Relaxed point defects in Bi2Pt2O7 (Fd-3m)

Each is one defect in a periodic cell, named by the atoms that it adds and removes. Nearby atoms may have rearranged, and its site needn't be the most stable one. Unless it was free, the lattice is the bulk crystal's, which may come from another functional.

One O vacancy (Bi16O55Pt16, charge +2), relaxed in r2SCAN:
87
Lattice="0 10.4234 0 -10.4234 0 0 0 0 10.4234" pbc="T T T"
Pt -5.215 0 0
Bi -10.355 0.072 0.043
Pt -2.607 2.605 0.002
Bi -5.219 5.206 -0.001
Pt -0.001 5.209 0
Pt -7.818 7.817 0.001
Bi -2.587 7.837 0.013
Bi -7.874 2.555 0.077
O -1.286 3.889 0.879
O -6.538 9.14 0.879
O -6.067 1.302 1.304
O -1.748 1.304 1.303
O -3.91 3.483 1.302
O -9.12 4.356 1.302
O -6.941 6.513 1.302
O -3.903 6.518 1.299
O -0.873 6.514 1.302
O -9.119 8.675 1.304
O -3.909 9.551 1.302
O -6.539 3.885 1.733
O -1.286 9.137 1.732
Bi -7.88 0.051 2.535
Bi -10.366 2.534 2.549
Pt -2.606 0 2.604
Pt -5.213 2.604 2.606
Pt -7.819 5.21 2.606
Bi -2.592 5.197 2.598
Bi -5.22 7.826 2.606
Pt 0 7.818 2.605
O -3.908 1.304 3.478
O -9.119 6.515 3.478
O -1.135 3.738 3.74
O -6.683 9.287 3.738
O -1.283 0.874 3.888
O -6.535 1.726 3.891
O -8.697 3.888 3.89
O -4.35 3.908 3.909
O -6.516 6.074 3.908
O -1.303 6.948 3.908
O -9.55 9.139 3.889
O -3.475 9.12 3.907
O -3.911 6.516 4.344
O -9.123 1.304 4.351
Bi -5.229 0.007 5.197
Pt 0 0 5.21
Pt -7.819 2.604 5.21
Bi -2.596 2.602 5.2
Bi -10.417 5.197 5.197
Pt -5.211 5.213 5.215
Bi -7.823 7.83 5.199
Pt -2.608 7.815 5.213
O -6.517 3.905 6.081
O -1.302 9.12 6.081
O -6.942 1.302 6.515
O -3.912 1.308 6.512
O -0.874 1.303 6.513
O -9.121 3.482 6.514
O -3.91 4.348 6.516
O -9.117 6.514 6.511
O -6.076 6.514 6.516
O -1.738 6.516 6.515
O -3.908 8.686 6.514
O -9.121 9.55 6.514
O -1.301 3.909 6.954
O -6.515 9.123 6.954
Bi -2.6 0.002 7.827
Bi -5.228 2.598 7.832
Pt -0.001 2.605 7.818
Bi -7.827 5.198 7.832
Pt -2.608 5.213 7.816
Pt -5.211 7.816 7.817
Bi 0.001 7.826 7.826
Pt -7.819 10.422 7.82
O -9.126 1.298 8.671
O -3.912 6.512 8.681
O -6.536 0.874 9.141
O -1.284 1.727 9.143
O -9.55 3.887 9.141
O -3.475 3.907 9.122
O -1.302 6.075 9.122
O -6.516 6.948 9.122
O -8.698 9.14 9.143
O -4.349 9.122 9.122
O -6.683 3.743 9.292
O -1.134 9.292 9.283
O -3.91 1.302 9.546
O -9.119 6.512 9.547

One Bi vacancy (Bi15O56Pt16, charge -3), loosely relaxed in r2SCAN:
87
Lattice="0 10.4234 0 -10.4234 0 0 0 0 10.4234" pbc="T T T"
Bi -2.453 7.973 0.079
O -1.318 3.926 0.846
O -6.497 9.105 0.846
O -9.228 1.193 1.188
O -6.086 1.299 1.291
O -3.917 3.482 1.313
O -9.127 4.335 1.293
O -6.942 6.506 1.313
O -3.884 6.54 1.283
O -0.842 6.497 1.319
O -3.923 9.581 1.318
O -1.815 1.378 1.376
O -9.046 8.608 1.374
O -6.507 3.916 1.745
O -1.378 9.044 1.822
Bi -0.077 2.453 2.449
Bi -7.972 10.343 2.45
Pt -2.623 0 2.623
Pt -5.232 2.605 2.603
Pt -7.819 5.191 2.601
Bi -2.6 5.215 2.597
Pt -10.421 7.797 2.622
Bi -5.209 7.82 2.599
O -3.918 1.314 3.472
O -9.109 6.504 3.473
O -1.319 0.843 3.925
O -6.51 1.74 3.91
O -8.682 3.913 3.91
O -4.364 3.906 3.909
O -1.293 3.893 3.884
O -6.515 6.057 3.907
O -1.312 6.945 3.919
O -9.58 9.104 3.922
O -6.533 9.127 3.888
O -3.479 9.11 3.919
O -9.126 1.297 4.328
O -3.907 6.517 4.358
Pt -10.421 0.001 5.21
Bi -5.21 0 5.21
Pt -7.817 2.605 5.187
Bi -2.603 2.605 5.205
Pt -5.21 5.213 5.21
Bi 0.001 5.214 5.209
Bi -7.818 7.818 5.211
Pt -2.604 7.819 5.233
O -6.513 3.908 6.061
O -1.293 9.128 6.091
O -6.941 1.315 6.5
O -3.888 1.3 6.524
O -0.84 1.32 6.497
O -9.107 3.481 6.501
O -3.906 4.365 6.513
O -9.126 6.534 6.527
O -6.056 6.519 6.511
O -1.737 6.513 6.508
O -3.911 8.686 6.508
O -9.101 9.581 6.495
O -1.311 3.922 6.948
O -6.503 9.111 6.949
Pt -7.798 0.003 7.796
Pt -10.421 2.625 7.797
Bi -5.21 2.607 7.817
Bi -7.822 5.213 7.82
Pt -2.603 5.237 7.815
Pt -5.187 7.82 7.816
Bi -2.449 0.088 7.966
Bi -10.338 7.973 7.965
O -9.042 1.381 8.599
O -3.914 6.509 8.675
O -1.375 1.819 9.045
O -8.604 9.048 9.044
O -6.497 0.842 9.102
O -9.579 3.928 9.1
O -6.533 3.89 9.13
O -3.478 3.92 9.107
O -1.295 6.088 9.127
O -6.502 6.945 9.107
O -4.334 9.126 9.129
O -1.189 9.235 9.225
O -3.922 1.321 9.572
O -9.1 6.499 9.573
Bi -7.967 2.451 10.341
Pt -5.208 0.002 10.422
Pt -2.622 2.625 10.422
Pt -10.42 5.214 10.422
Bi -5.209 5.215 10.42
Pt -7.797 7.8 10.421

One Pt vacancy (Bi16O56Pt15, charge -4), loosely relaxed in r2SCAN:
87
Lattice="0 10.4234 0 -10.4234 0 0 0 0 10.4234" pbc="T T T"
Bi -10.422 0 0
Pt -2.597 2.6 -0.001
Pt -10.422 5.213 0
Bi -5.21 5.212 0
Pt -7.823 7.824 0
Bi -2.612 7.81 0.025
Pt -5.211 10.422 -0.001
O -1.291 3.892 0.861
O -6.531 9.13 0.861
O -9.115 1.307 1.304
O -6.12 1.288 1.288
O -1.736 1.29 1.289
O -3.936 3.439 1.254
O -9.135 4.3 1.287
O -6.981 6.486 1.253
O -3.926 6.496 1.297
O -0.852 6.535 1.289
O -9.132 8.686 1.289
O -3.887 9.571 1.289
O -6.506 3.917 1.747
O -1.288 9.134 1.743
Pt -2.596 -0.001 2.6
Pt -5.189 2.582 2.581
Bi -0.022 2.612 2.615
Pt -7.844 5.235 2.579
Pt 0.001 7.826 2.599
Bi -7.81 10.4 2.614
Bi -2.769 5.21 2.77
Bi -5.212 7.653 2.77
O -3.937 1.253 3.433
O -9.17 6.485 3.434
O -4.274 3.827 3.827
O -6.596 6.148 3.827
O -1.289 0.856 3.89
O -6.506 1.74 3.918
O -8.68 3.917 3.918
O -1.297 3.927 3.931
O -1.252 6.983 3.939
O -9.567 9.133 3.89
O -6.497 9.124 3.93
O -3.44 9.17 3.938
O -9.134 1.289 4.303
O -3.826 6.596 4.274
Bi -5.21 0 5.211
Pt -7.841 2.581 5.235
Bi -2.769 2.771 5.213
Bi -10.422 5.213 5.212
Bi -7.653 7.652 5.214
Pt -2.58 7.843 5.188
Pt -0.001 10.422 5.211
O -6.595 3.826 6.15
O -1.288 9.134 6.122
O -6.982 1.253 6.485
O -3.925 1.298 6.494
O -0.853 1.29 6.533
O -9.169 3.439 6.485
O -9.125 6.497 6.495
O -1.741 6.507 6.505
O -3.915 8.681 6.505
O -9.133 9.57 6.533
O -3.827 4.274 6.596
O -6.147 6.596 6.596
O -1.253 3.938 6.991
O -6.484 9.169 6.99
Bi -5.21 2.769 7.654
Bi -7.654 5.212 7.653
Pt -7.823 -0.001 7.825
Bi -2.612 0.022 7.809
Pt 0 2.599 7.825
Pt -2.582 5.191 7.841
Bi -10.399 7.81 7.81
Pt -5.233 7.841 7.842
O -9.133 1.289 8.68
O -3.916 6.507 8.678
O -6.533 0.854 9.134
O -1.289 1.735 9.135
O -9.569 3.889 9.135
O -6.496 3.927 9.128
O -1.287 6.12 9.135
O -8.685 9.133 9.135
O -4.3 9.135 9.135
O -1.306 9.116 9.12
O -3.438 3.938 9.17
O -6.485 6.983 9.17
O -3.891 1.292 9.563
O -9.129 6.531 9.562
Bi -7.81 2.612 10.401

One interstitial O atom (Bi16O57Pt16, charge -2), loosely relaxed in r2SCAN:
89
Lattice="0 10.4234 0 -10.4234 0 0 0 0 10.4234" pbc="T T T"
Bi -7.808 2.614 0.045
Bi -5.189 5.239 0.225
O -1.314 3.917 0.846
O -6.506 9.109 0.847
O -3.656 6.762 1.056
O -0.852 6.579 1.237
O -3.845 9.57 1.238
O -6.068 1.266 1.301
O -1.736 1.302 1.291
O -3.911 3.398 1.304
O -9.157 4.354 1.3
O -7.024 6.511 1.303
O -9.122 8.687 1.291
O -9.098 1.323 1.383
O -1.276 9.147 1.731
O -6.706 3.716 1.795
O -5.008 5.416 2.402
Pt -5.242 2.554 2.636
Bi -0.053 2.631 2.604
Pt -7.869 5.181 2.635
Bi -2.832 5.233 2.581
Bi -5.184 7.595 2.582
Pt -0.01 7.826 2.588
Bi -7.792 10.368 2.604
Pt -2.597 10.413 2.588
O -3.907 1.265 3.461
O -9.157 6.516 3.46
O -1.305 0.849 3.906
O -6.534 1.692 3.927
O -8.73 3.889 3.928
O -1.39 3.915 3.901
O -1.313 6.97 3.9
O -6.505 9.031 3.9
O -9.574 9.118 3.906
O -3.453 9.108 3.899
O -4.4 3.716 4.1
O -6.707 6.022 4.1
O -9.122 1.301 4.346
O -3.912 6.512 4.418
Pt -10.417 0.005 5.206
Pt -7.832 2.59 5.226
Bi -2.651 2.613 5.203
Bi -0.055 5.214 5.185
Bi -7.808 7.77 5.202
Pt -2.598 7.825 5.215
Bi -5.213 10.37 5.187
Pt -5.243 5.18 5.262
O -6.534 3.889 6.124
O -1.295 9.127 6.055
O -6.953 1.3 6.514
O -3.989 1.323 6.495
O -0.85 1.297 6.519
O -9.121 3.469 6.516
O -9.099 6.433 6.493
O -1.736 6.526 6.515
O -3.898 8.687 6.514
O -9.126 9.573 6.519
O -3.907 4.355 6.55
O -6.068 6.516 6.55
O -1.305 3.91 6.968
O -6.512 9.118 6.968
Pt -7.813 0.006 7.812
Bi -2.584 0.051 7.765
Pt -10.417 2.609 7.812
Pt -2.596 5.228 7.826
Bi -10.37 7.84 7.764
Pt -5.195 7.826 7.826
Bi -5.208 2.632 7.872
Bi -7.793 5.211 7.87
O -9.126 1.297 8.667
O -3.844 6.578 8.669
O -1.081 9.341 8.899
O -6.512 0.849 9.122
O -1.296 1.76 9.113
O -9.573 3.91 9.122
O -3.452 3.916 9.129
O -1.276 6.085 9.093
O -6.505 6.971 9.131
O -8.662 9.128 9.113
O -4.338 9.147 9.093
O -6.505 3.918 9.21
O -3.897 1.301 9.553
O -9.121 6.525 9.552
Bi -2.477 7.941 10.296
Bi -10.371 0.052 10.402
Pt -2.598 2.601 10.414
Pt -0.009 5.227 10.414
Pt -7.823 7.825 10.415
Pt -5.196 10.413 10.414

One interstitial Bi atom (Bi17O56Pt16, charge +3), loosely relaxed in r2SCAN:
89
Lattice="0 10.4234 0 -10.4234 0 0 0 0 10.4234" pbc="T T T"
Bi -10.405 0.027 0.008
Bi -5.187 5.232 0.007
O -1.387 3.819 0.759
O -6.541 9.092 0.823
O -1.912 1.101 1.081
O -4.113 3.298 1.079
O -6.203 1.235 1.219
O -3.975 9.434 1.22
O -9.129 4.372 1.327
O -6.959 6.507 1.259
O -0.84 6.508 1.327
O -9.127 8.676 1.259
O -9.074 1.391 1.37
O -3.822 6.563 1.368
O -6.593 3.909 1.7
O -1.302 9.045 1.701
Pt -5.414 2.54 2.525
Pt -2.67 10.224 2.526
Bi -2.565 2.655 2.614
Pt -7.795 5.257 2.589
Pt -10.377 7.842 2.589
Bi -5.273 7.817 2.566
Bi -7.821 10.363 2.568
Bi -10.014 2.759 2.747
Bi -2.452 5.629 2.749
O -4.111 1.102 3.28
O -9.087 6.549 3.469
O -1.378 0.774 3.809
O -4.44 3.833 3.807
O -6.591 1.711 3.892
O -8.59 3.964 3.947
O -6.485 6.072 3.886
O -1.247 7.049 3.948
O -3.501 9.046 3.892
O -9.562 9.15 3.886
O -6.441 9.195 3.928
O -1.153 4.064 4.049
O -9.126 1.344 4.351
O -3.868 6.51 4.351
Bi -5.183 0.029 5.206
Pt -0.031 0.013 5.161
Pt -7.794 2.608 5.24
Pt -5.199 5.181 5.161
Pt -2.604 7.843 5.241
Bi -7.765 7.87 5.234
Bi -10.313 5.323 5.305
Bi -2.449 2.76 5.596
O -6.483 3.902 6.057
O -1.31 9.153 6.059
O -6.959 1.275 6.488
O -0.839 1.345 6.485
O -3.824 1.387 6.542
O -9.084 3.494 6.533
O -3.866 4.371 6.484
O -6.05 6.485 6.478
O -1.719 6.552 6.533
O -3.937 8.676 6.489
O -9.15 9.584 6.478
O -8.989 6.645 6.629
O -6.53 9.105 6.927
O -1.25 3.962 7.029
Pt -10.381 2.607 7.821
Bi -5.275 2.587 7.794
Pt -2.604 5.253 7.821
Pt -5.228 7.799 7.781
Pt -7.837 10.408 7.78
Bi -2.625 10.359 7.795
Bi -7.762 5.255 7.851
Bi -10.379 7.873 7.852
O -3.935 6.506 8.65
O -9.129 1.277 8.65
O -1.305 1.709 9.023
O -3.503 3.906 9.022
O -6.542 0.833 9.078
O -9.565 3.898 9.137
O -1.315 6.07 9.137
O -6.528 6.938 9.092
O -8.696 9.106 9.092
O -4.378 9.092 9.078
O -6.439 3.943 9.182
O -1.268 9.197 9.183
O -3.978 1.234 9.404
O -9.146 6.49 9.563
Pt -2.672 2.538 10.199
Bi -7.825 2.588 10.342
Bi -2.624 7.812 10.342
Pt -0.034 5.178 10.418
Pt -7.839 7.796 10.392
Pt -5.258 10.377 10.359

One interstitial Bi atom (Bi17O56Pt16, charge +2, atomic moments summing to 0.9 μB), loosely relaxed in r2SCAN:
89
Lattice="0 10.4234 0 -10.4234 0 0 0 0 10.4234" pbc="T T T"
Bi -0.002 0.022 0.035
Bi -5.191 5.21 0.036
O -1.373 3.84 0.757
O -6.537 9.098 0.828
O -1.91 1.104 1.075
O -4.109 3.302 1.073
O -6.221 1.247 1.221
O -3.965 9.415 1.22
O -9.151 4.386 1.334
O -6.967 6.536 1.27
O -0.826 6.486 1.334
O -9.1 8.669 1.27
O -9.085 1.403 1.382
O -3.809 6.549 1.381
O -6.618 3.978 1.635
O -1.236 9.019 1.636
Pt -5.456 2.562 2.537
Pt -2.649 10.18 2.537
Bi -2.637 2.578 2.636
Pt -7.807 5.272 2.58
Pt -10.364 7.83 2.581
Bi -5.263 7.814 2.569
Bi -7.821 10.373 2.571
Bi -10.061 2.774 2.741
Bi -2.437 5.576 2.741
O -4.14 1.069 3.257
O -9.09 6.546 3.515
O -1.37 0.749 3.809
O -4.464 3.842 3.809
O -6.612 1.695 3.917
O -8.598 3.949 3.924
O -6.489 6.076 3.884
O -1.263 7.038 3.924
O -3.514 9.022 3.913
O -9.56 9.147 3.884
O -6.438 9.197 3.919
O -1.157 4.056 4.071
O -9.147 1.353 4.353
O -3.859 6.489 4.353
Bi -5.169 0.044 5.179
Pt -0.033 0.009 5.162
Pt -7.806 2.608 5.242
Pt -5.204 5.179 5.162
Pt -2.604 7.829 5.242
Bi -7.761 7.874 5.233
Bi -10.309 5.326 5.292
Bi -2.441 2.77 5.595
O -6.489 3.901 6.059
O -1.312 9.146 6.059
O -6.967 1.288 6.498
O -0.836 1.35 6.481
O -3.822 1.39 6.537
O -9.088 3.51 6.529
O -3.862 4.377 6.481
O -6.049 6.492 6.481
O -1.702 6.547 6.529
O -3.925 8.669 6.497
O -9.143 9.587 6.481
O -8.987 6.649 6.629
O -6.525 9.111 6.929
O -1.26 3.952 7.032
Pt -10.374 2.611 7.82
Bi -5.275 2.577 7.798
Pt -2.601 5.261 7.82
Pt -5.224 7.804 7.785
Pt -7.832 10.411 7.785
Bi -2.635 10.36 7.798
Bi -7.756 5.261 7.852
Bi -10.374 7.879 7.852
O -9.118 1.287 8.647
O -3.926 6.518 8.647
O -1.293 1.714 9.021
O -3.497 3.918 9.021
O -6.534 0.841 9.079
O -9.558 3.906 9.13
O -1.306 6.077 9.129
O -6.526 6.942 9.09
O -8.695 9.11 9.09
O -4.371 9.101 9.079
O -6.433 3.938 9.17
O -1.274 9.201 9.171
O -3.968 1.243 9.413
O -9.137 6.498 9.559
Pt -2.656 2.556 10.196
Bi -7.82 2.595 10.355
Pt -0.031 5.181 10.412
Pt -7.828 7.807 10.387
Bi -2.618 7.815 10.355
Pt -5.254 10.381 10.368

One interstitial Pt atom (Bi16O56Pt17, charge +4), loosely relaxed in r2SCAN:
89
Lattice="0 10.4234 0 -10.4234 0 0 0 0 10.4234" pbc="T T T"
O -1.3 3.908 0.839
O -6.514 9.123 0.839
O -6.045 1.237 1.232
O -3.843 3.448 1.233
O -9.187 4.379 1.233
O -6.976 6.582 1.234
O -9.115 1.307 1.308
O -1.728 1.319 1.313
O -3.911 6.512 1.3
O -0.873 6.499 1.313
O -9.104 8.696 1.312
O -3.924 9.55 1.313
O -1.304 9.12 1.7
O -6.521 3.901 1.855
Pt -5.014 2.413 2.404
Pt -8.013 5.41 2.402
Bi -0.068 2.566 2.559
Bi -2.536 5.254 2.557
Pt -0.026 7.845 2.592
Bi -5.169 7.886 2.558
Bi -7.857 10.356 2.558
Pt -2.579 10.397 2.593
O -3.843 1.237 3.433
O -9.186 6.582 3.433
O -1.303 0.838 3.902
O -6.519 1.849 3.905
O -8.575 3.908 3.906
Pt -6.524 3.901 3.909
O -4.469 3.898 3.909
O -1.308 3.908 3.907
O -6.516 5.955 3.915
O -1.3 6.975 3.905
O -9.586 9.121 3.901
O -6.516 9.113 3.908
O -3.449 9.122 3.904
O -9.185 1.239 4.373
O -3.841 6.578 4.364
Bi -2.539 2.566 5.249
Bi -0.07 5.257 5.247
Pt -2.579 7.844 5.214
Bi -5.166 10.355 5.245
Pt -0.027 10.397 5.215
Bi -7.859 7.887 5.251
Pt -8.019 2.406 5.408
Pt -5.013 5.413 5.402
O -6.522 3.907 5.962
O -1.305 9.12 6.113
O -3.914 1.307 6.505
O -0.874 1.318 6.496
O -9.114 6.505 6.507
O -1.729 6.499 6.493
O -3.924 8.694 6.492
O -9.106 9.55 6.495
O -6.983 1.238 6.574
O -9.186 3.44 6.575
O -3.842 4.38 6.576
O -6.045 6.581 6.577
O -1.303 3.911 6.975
O -6.512 9.12 6.975
Pt -0.027 2.598 7.841
Pt -2.578 5.219 7.84
Pt -5.203 7.845 7.84
Bi -0.008 7.829 7.825
Pt -7.826 10.397 7.839
Bi -2.591 10.413 7.821
Bi -5.165 2.566 7.883
Bi -7.856 5.253 7.88
O -9.106 1.317 8.687
O -3.924 6.499 8.685
O -6.512 0.838 9.116
O -1.304 1.698 9.117
O -9.585 3.912 9.115
O -6.515 3.904 9.123
O -3.449 3.909 9.114
O -1.303 6.114 9.117
O -6.514 6.974 9.115
O -8.724 9.119 9.116
O -4.31 9.12 9.117
O -1.304 9.116 9.12
O -3.923 1.32 9.541
O -9.105 6.501 9.541
Bi -5.169 5.254 10.349
Bi -7.857 2.563 10.353
Pt -2.579 2.599 10.393
Pt -0.026 5.22 10.392
Pt -7.825 7.844 10.392
Bi -2.595 7.829 10.407
Pt -5.203 10.398 10.392
Bi -0.009 10.414 10.405

One interstitial Pt atom (Bi16O56Pt17, charge +2), loosely relaxed in r2SCAN:
89
Lattice="0 10.4234 0 -10.4234 0 0 0 0 10.4234" pbc="T T T"
Bi -7.869 2.593 0.002
Pt -2.622 2.644 0.022
O -6.464 9.042 0.825
O -1.323 3.972 0.866
O -6.995 6.414 1.156
O -0.733 6.658 1.214
O -6.125 1.151 1.321
O -9.187 1.317 1.321
O -1.749 1.324 1.312
O -9.208 4.36 1.318
O -3.96 6.465 1.29
O -9.087 8.716 1.26
O -3.886 9.562 1.284
O -3.866 3.259 1.532
O -1.251 9.163 1.746
O -6.801 3.552 1.845
Pt -4.786 4.871 2.344
Bi -0.066 2.611 2.603
Pt -7.848 5.159 2.555
Pt -10.326 7.888 2.595
Bi -5.173 7.996 2.557
Bi -7.893 10.42 2.618
Pt -2.589 10.411 2.612
Pt -5.322 2.348 2.679
Bi -2.207 5.523 2.669
O -8.976 6.606 3.422
O -3.953 1.163 3.512
O -6.185 5.832 3.594
O -1.333 0.871 3.931
O -8.71 3.937 3.937
O -1.365 3.968 3.934
O -6.521 9.128 3.894
O -3.432 9.058 3.875
O -9.54 9.166 3.939
O -6.62 1.601 3.964
O -1.134 7.055 4.007
O -4.528 3.584 4.169
O -9.16 1.336 4.347
O -3.748 6.42 4.425
Pt -0.012 0.034 5.226
Pt -7.844 2.606 5.221
Bi -2.623 2.607 5.229
Pt -2.562 7.833 5.249
Bi -10.385 5.181 5.274
Pt -5.175 5.177 5.279
Bi -7.87 7.927 5.255
Bi -5.227 10.41 5.267
O -6.559 3.935 6.106
O -1.299 9.172 6.11
O -6.039 6.603 6.407
O -6.966 1.33 6.537
O -3.93 1.322 6.538
O -0.874 1.321 6.528
O -9.136 3.479 6.523
O -1.705 6.537 6.545
O -9.139 6.569 6.516
O -3.886 8.714 6.488
O -9.091 9.594 6.478
O -3.942 4.355 6.622
O -6.533 9.16 6.944
O -1.305 3.935 6.973
Pt -5.201 7.874 7.747
Pt -7.834 0.024 7.821
Bi -2.606 0.041 7.821
Pt -0.023 2.622 7.825
Bi -7.879 5.181 7.773
Pt -2.591 5.238 7.828
Bi -0.017 7.836 7.831
Bi -5.233 2.59 7.865
O -3.868 6.61 8.599
O -9.165 1.295 8.668
O -6.565 7.018 8.999
O -6.532 0.852 9.137
O -1.34 1.798 9.128
O -9.585 3.924 9.113
O -6.578 3.926 9.141
O -1.292 6.122 9.108
O -8.699 9.152 9.113
O -4.334 9.15 9.078
O -3.483 3.965 9.164
O -1.38 9.094 9.172
O -9.131 6.531 9.508
O -3.931 1.336 9.578
Bi -5.298 5.439 10.097
Bi -0.022 0.028 10.419
Pt -10.416 5.244 10.394
Pt -7.835 7.818 10.38
Bi -2.594 7.839 10.393
Pt -5.212 10.402 10.403

One interstitial Pt atom (Bi16O56Pt17, charge +3, atomic moments summing to 0.9 μB), loosely relaxed in r2SCAN:
89
Lattice="0 10.4234 0 -10.4234 0 0 0 0 10.4234" pbc="T T T"
O -1.301 3.908 0.834
O -6.515 9.122 0.834
O -6.052 1.237 1.228
O -3.841 3.456 1.229
O -9.187 4.371 1.229
O -6.968 6.583 1.23
O -9.113 1.309 1.303
O -1.73 1.319 1.316
O -3.91 6.513 1.298
O -0.872 6.498 1.316
O -9.104 8.694 1.316
O -3.925 9.552 1.315
O -1.304 9.12 1.688
O -6.519 3.904 1.844
Pt -5.016 2.413 2.406
Pt -8.011 5.408 2.406
Bi -0.06 2.565 2.562
Bi -2.544 5.253 2.56
Pt -0.029 7.846 2.597
Bi -5.17 7.878 2.561
Bi -7.857 10.363 2.562
Pt -2.578 10.394 2.597
O -3.834 1.228 3.461
O -9.194 6.591 3.461
O -1.305 0.837 3.902
O -6.519 1.845 3.906
O -8.579 3.906 3.907
Pt -6.519 3.906 3.912
O -4.459 3.899 3.909
O -1.306 3.907 3.906
O -6.52 5.965 3.913
O -1.3 6.975 3.904
O -9.587 9.119 3.901
O -6.515 9.115 3.907
O -3.448 9.123 3.904
O -9.198 1.226 4.339
O -3.831 6.59 4.335
Bi -2.546 2.568 5.246
Bi -0.06 5.253 5.245
Pt -2.577 7.846 5.207
Bi -7.856 7.878 5.248
Bi -5.17 10.364 5.245
Pt -0.03 10.393 5.207
Pt -8.02 2.403 5.41
Pt -5.016 5.409 5.399
O -6.519 3.906 5.977
O -1.305 9.12 6.123
O -3.916 1.31 6.506
O -0.871 1.318 6.492
O -9.112 6.505 6.507
O -1.73 6.499 6.489
O -3.925 8.693 6.489
O -9.105 9.552 6.491
O -6.972 1.235 6.582
O -9.189 3.451 6.582
O -3.842 4.371 6.581
O -6.054 6.582 6.582
O -1.303 3.91 6.981
O -6.513 9.121 6.981
Pt -0.027 2.597 7.843
Pt -2.579 5.221 7.84
Pt -5.203 7.844 7.84
Bi -0.007 7.829 7.819
Pt -7.827 10.396 7.843
Bi -2.592 10.415 7.817
Bi -5.173 2.571 7.874
Bi -7.852 5.247 7.873
O -9.107 1.317 8.688
O -3.923 6.5 8.687
O -6.513 0.837 9.117
O -1.305 1.69 9.117
O -9.587 3.91 9.117
O -6.515 3.905 9.123
O -3.447 3.91 9.115
O -1.302 6.12 9.116
O -6.513 6.976 9.116
O -8.733 9.118 9.117
O -4.303 9.12 9.116
O -1.304 9.118 9.116
O -3.923 1.319 9.54
O -9.105 6.501 9.54
Bi -7.852 2.569 10.36
Pt -2.58 2.598 10.391
Pt -0.026 5.22 10.391
Bi -5.173 5.25 10.357
Pt -7.825 7.843 10.391
Bi -2.595 7.829 10.41
Pt -5.203 10.397 10.39
Bi -0.01 10.413 10.408

One interstitial Pt atom (Bi16O56Pt17, charge +1, atomic moments summing to 1 μB), loosely relaxed in r2SCAN:
89
Lattice="0 10.4234 0 -10.4234 0 0 0 0 10.4234" pbc="T T T"
Bi -7.836 2.615 0.028
Pt -2.63 2.619 0.028
O -6.474 9.051 0.842
O -1.326 3.953 0.868
O -7.012 6.428 1.206
O -3.867 6.609 1.213
O -0.75 6.635 1.221
O -6.117 1.177 1.317
O -9.156 1.341 1.323
O -1.753 1.316 1.32
O -9.198 4.346 1.312
O -9.091 8.705 1.277
O -3.889 9.571 1.289
O -3.995 3.309 1.386
O -1.262 9.154 1.737
O -6.791 3.592 1.868
Pt -4.864 5.036 2.354
Bi -7.872 0.002 2.623
Bi -0.063 2.599 2.606
Pt -7.883 5.161 2.595
Bi -2.26 5.475 2.607
Pt -10.353 7.877 2.598
Bi -5.164 7.964 2.552
Pt -2.587 10.406 2.616
Pt -5.303 2.389 2.67
O -9.047 6.575 3.448
O -3.932 1.192 3.502
O -6.378 5.919 3.782
O -1.322 0.856 3.93
O -1.368 3.963 3.911
O -9.544 9.146 3.935
O -6.51 9.138 3.887
O -3.447 9.061 3.88
O -6.594 1.614 3.976
O -8.732 3.914 3.951
O -1.195 7.028 3.966
O -4.512 3.613 4.164
O -9.146 1.318 4.35
O -3.8 6.433 4.437
Pt -0.002 0.017 5.226
Pt -7.844 2.592 5.234
Bi -2.653 2.622 5.205
Pt -2.58 7.822 5.244
Bi -7.831 7.867 5.216
Bi -10.41 5.18 5.264
Pt -5.207 5.168 5.3
Bi -5.229 10.414 5.258
O -6.559 3.908 6.132
O -1.292 9.154 6.099
O -6.961 1.313 6.536
O -3.938 1.342 6.521
O -0.86 1.303 6.531
O -9.134 3.476 6.527
O -9.115 6.54 6.487
O -1.71 6.529 6.536
O -6.059 6.569 6.467
O -3.888 8.703 6.497
O -9.09 9.574 6.484
O -3.923 4.34 6.602
O -6.529 9.143 6.948
O -1.3 3.918 6.974
Pt -7.828 0.009 7.82
Bi -2.576 0.059 7.791
Pt -0.012 2.608 7.827
Bi -7.868 5.183 7.793
Pt -2.582 5.226 7.822
Bi -10.412 7.835 7.805
Pt -5.201 7.865 7.767
Bi -5.221 2.587 7.874
O -3.855 6.599 8.599
O -9.148 1.289 8.669
O -6.544 7.005 9.042
O -6.529 0.845 9.135
O -1.311 1.769 9.129
O -9.581 3.91 9.121
O -6.548 3.944 9.149
O -3.473 3.941 9.144
O -1.282 6.108 9.1
O -8.691 9.141 9.114
O -4.331 9.144 9.088
O -1.29 9.166 9.089
O -9.127 6.522 9.524
O -3.922 1.313 9.574
Bi -5.23 5.419 10.126
Bi -10.406 0.045 10.398
Pt -10.418 5.231 10.396
Pt -7.834 7.81 10.401
Bi -2.56 7.905 10.357
Pt -5.216 10.4 10.406
